Relaxed crystal structures

MnSe (P-3m1), relaxed in r2SCAN:
{"group": "P-3m1", "cell": {"a": 4.223, "c": 6.573}, "sites": [["Mn", "2d", "1/3", "2/3", 0.6389], ["Se", "2d", "1/3", "2/3", 0.2522]]}

MnFe2Se4 (I-42m), relaxed in r2SCAN:
{"group": "I-42m", "cell": {"a": 5.492, "c": 11.241}, "sites": [["Mn", "2a", 0, 0, 0], ["Fe", "4d", 0, 0.5, 0.25], ["Se", "8i", 0.266, 0.266, 0.1279]]}

MnFe2Se4 (I222), relaxed in r2SCAN:
{"group": "I222", "cell": {"a": 5.56, "b": 5.786, "c": 11.121}, "sites": [["Fe", "2a", 0, 0, 0], ["Fe", "2b", 0.5, 0, 0], ["Mn", "2d", 0, 0.5, 0], ["Se", "8k", 0.2467, 0.2266, 0.1256]]}

MnFe2Se4 (P222), relaxed in r2SCAN:
{"group": "P222", "cell": {"a": 5.557, "b": 5.769, "c": 5.674}, "sites": [["Fe", "1a", 0, 0, 0], ["Fe", "1b", 0.5, 0, 0], ["Mn", "1c", 0, 0.5, 0], ["Se", "4u", 0.2465, 0.2269, 0.2465]]}

MnFeSe2 (Ibam), relaxed in r2SCAN:
{"group": "Ibam", "cell": {"a": 5.84, "b": 11.223, "c": 5.805}, "sites": [["Fe", "4a", 0, 0, 0.25], ["Mn", "4b", 0.5, 0, 0.25], ["Se", "8j", 0.2399, 0.1244, 0]]}

Bi2Mn2Se5 (R-3m), relaxed in r2SCAN:
{"group": "R-3m", "cell": {"a": 4.184, "c": 50.244}, "sites": [["Se", "3a", 0, 0, 0], ["Bi", "6c", 0, 0, 0.2948], ["Se", "6c", 0, 0, 0.4024], ["Se", "6c", 0, 0, 0.1339], ["Mn", "6c", 0, 0, 0.1844]]}

Bi2Mn2Se5 (P-3m1), relaxed in r2SCAN:
{"group": "P-3m1", "cell": {"a": 4.023, "c": 16.485}, "sites": [["Se", "1a", 0, 0, 0], ["Mn", "2d", "1/3", "2/3", 0.0919], ["Se", "2d", "1/3", "2/3", 0.8206], ["Bi", "2c", 0, 0, 0.3043], ["Se", "2d", "1/3", "2/3", 0.4017]]}

Bi2Mn2Se5 (P-3m1), relaxed in r2SCAN:
{"group": "P-3m1", "cell": {"a": 4.189, "c": 16.773}, "sites": [["Se", "1a", 0, 0, 0], ["Bi", "2d", "1/3", "2/3", 0.1154], ["Se", "2d", "1/3", "2/3", 0.7933], ["Se", "2d", "1/3", "2/3", 0.4022], ["Mn", "2d", "1/3", "2/3", 0.5536]]}
